Relaxed structures: Fm-3m RbH(100) on I4/mmm K2HgO2(001)

4 cells of RbH(100) on 5 of K2HgO2(001), with [01-1] along [2-10]; the film is strained by +2.3% and +2.3% in the plane and −0.3% along its normal. The learned potential PET-MAD placed the film on the substrate, for up to three pairs of terminations. DFT then relaxed up to 6 Å on each side of the interface, with the rest of the substrate held and the rest of the film rigid, and the same atoms of each slab alone.

The interface (28 H, 15 Hg, 30 K, 30 O and 28 Rb atoms), relaxed in r2SCAN+rVV10:
131
Lattice="3.856 7.7119 0 -7.7119 3.856 0 0 0 53.76" pbc="T T F"
K -1.921 1.931 7.337
K -5.777 5.787 7.337
K -1.921 5.787 7.337
K 1.935 5.787 7.337
K -1.921 9.643 7.337
O -7.704 3.859 7.758
O -3.848 3.859 7.758
O 0.008 3.859 7.758
O -3.848 7.715 7.758
O 0.008 7.715 7.758
Hg -7.708 3.859 9.733
Hg -3.852 3.859 9.733
Hg 0.004 3.859 9.733
Hg -3.852 7.715 9.733
Hg 0.004 7.715 9.733
O -3.861 3.855 11.704
O -0.005 3.855 11.704
O -3.861 7.711 11.704
O -0.005 7.711 11.704
O 3.851 7.711 11.704
K -1.928 1.928 12.089
K -5.784 5.784 12.089
K -1.928 5.784 12.089
K 1.928 5.784 12.089
K -1.928 9.64 12.089
K 0 0 14.328
K -3.856 3.856 14.328
K 0 3.856 14.328
K -3.856 7.712 14.328
K 0 7.712 14.328
O -1.928 1.928 14.72
O -5.784 5.784 14.72
O -1.928 5.784 14.72
O 1.928 5.784 14.72
O -1.928 9.64 14.72
Hg -1.928 1.928 16.706
Hg -5.784 5.784 16.706
Hg -1.928 5.784 16.706
Hg 1.928 5.784 16.706
Hg -1.928 9.64 16.706
O -1.928 1.928 18.692
O -5.784 5.784 18.692
O -1.928 5.784 18.692
O 1.928 5.784 18.692
O -1.928 9.64 18.692
K 0 0 19.083
K -3.856 3.856 19.083
K 0 3.856 19.083
K -3.856 7.712 19.083
K 0 7.712 19.083
K -1.928 1.928 21.322
K -5.784 5.784 21.322
K -1.928 5.784 21.322
K 1.928 5.784 21.322
K -1.928 9.64 21.322
O -3.851 3.855 21.606
O -0.002 3.865 21.748
O 0.011 7.71 21.748
O 3.846 7.7 21.736
O -3.861 7.723 21.754
Hg -3.816 3.865 23.573
Hg -0.031 3.894 23.718
Hg -3.927 7.712 23.725
Hg 0.055 7.728 23.716
Hg -3.867 11.468 23.703
O -3.81 3.877 25.527
O -0.057 3.896 25.693
O -3.979 7.668 25.699
O 0.072 7.753 25.692
O -3.835 11.419 25.677
K -5.879 5.639 25.886
K -1.835 1.965 26.044
K -2.01 5.923 25.996
K -1.78 9.625 26.021
K 1.872 5.735 26.087
Rb -3.437 10.73 28.631
H -0.546 1.697 28.704
H -4.409 3.518 28.686
Rb -0.954 4.386 28.678
Rb -4.729 6.756 28.67
H -2.053 7.154 28.705
Rb 0.463 8.285 28.666
H 1.716 5.537 28.812
Rb -0.279 1.687 31.643
Rb -4.12 3.604 31.567
H -1.202 4.551 31.625
H -5.069 6.529 31.581
Rb -2.164 7.463 31.643
H 0.684 8.409 31.635
H -3.191 10.361 31.602
Rb 1.667 5.552 31.687
H -0.261 1.681 34.579
H -4.117 3.609 34.579
Rb -1.225 4.573 34.579
H 1.667 5.537 34.579
Rb -5.081 6.501 34.579
H -2.189 7.465 34.579
Rb 0.703 8.429 34.579
Rb -3.153 10.357 34.579
Rb -0.261 1.681 37.55
Rb -4.117 3.609 37.55
H -1.225 4.573 37.55
Rb 1.667 5.537 37.55
H -5.081 6.501 37.55
Rb -2.189 7.465 37.55
H 0.703 8.429 37.55
H -3.153 10.357 37.55
H -0.261 1.681 40.52
H -4.117 3.609 40.52
Rb -1.225 4.573 40.52
H 1.667 5.537 40.52
Rb -5.081 6.501 40.52
H -2.189 7.465 40.52
Rb 0.703 8.429 40.52
Rb -3.153 10.357 40.52
Rb -0.25 1.69 43.492
Rb -4.106 3.618 43.492
H -1.229 4.57 43.505
Rb 1.678 5.545 43.492
H -5.085 6.498 43.505
Rb -2.178 7.474 43.492
H 0.699 8.426 43.505
H -3.157 10.354 43.505
H -0.263 1.672 46.373
H -4.12 3.6 46.373
H 1.665 5.528 46.373
H -2.191 7.456 46.373
Rb -1.226 4.57 46.462
Rb -5.082 6.498 46.462
Rb 0.702 8.426 46.462
Rb -3.154 10.354 46.462

The strained slab of Fm-3m RbH(100) alone (28 H and 28 Rb atoms), relaxed in r2SCAN+rVV10:
56
Lattice="3.856 7.7119 0 -7.7119 3.856 0 0 0 32" pbc="T T F"
Rb -1.205 4.576 7.093
Rb -5.058 6.497 7.1
Rb 0.724 8.43 7.097
Rb -3.139 10.36 7.098
H -0.242 1.674 7.159
H -4.1 3.599 7.166
H 1.69 5.521 7.159
H -2.165 7.455 7.163
H -1.21 4.576 10.045
H -5.055 6.499 10.047
H 0.729 8.425 10.043
H -3.142 10.362 10.05
Rb -0.256 1.69 10.067
Rb -4.098 3.619 10.066
Rb 1.692 5.533 10.067
Rb -2.165 7.469 10.065
H -0.243 1.683 13.024
H -4.099 3.611 13.024
Rb -1.207 4.575 13.024
H 1.685 5.539 13.024
Rb -5.063 6.503 13.024
H -2.171 7.467 13.024
Rb 0.721 8.431 13.024
Rb -3.135 10.359 13.024
Rb -0.243 1.683 15.995
Rb -4.099 3.611 15.995
H -1.207 4.575 15.995
Rb 1.685 5.539 15.995
H -5.063 6.503 15.995
Rb -2.171 7.467 15.995
H 0.721 8.431 15.995
H -3.135 10.359 15.995
H -0.243 1.683 18.965
H -4.099 3.611 18.965
Rb -1.207 4.575 18.965
H 1.685 5.539 18.965
Rb -5.063 6.503 18.965
H -2.171 7.467 18.965
Rb 0.721 8.431 18.965
Rb -3.135 10.359 18.965
Rb -0.232 1.692 21.937
Rb -4.088 3.62 21.937
Rb 1.696 5.548 21.937
Rb -2.16 7.476 21.937
H -1.212 4.572 21.95
H -5.068 6.5 21.95
H 0.716 8.428 21.95
H -3.14 10.356 21.95
H -0.246 1.675 24.818
H -4.102 3.603 24.818
H 1.682 5.531 24.818
H -2.174 7.459 24.818
Rb -1.208 4.573 24.907
Rb -5.064 6.501 24.907
Rb 0.72 8.429 24.907
Rb -3.136 10.357 24.907
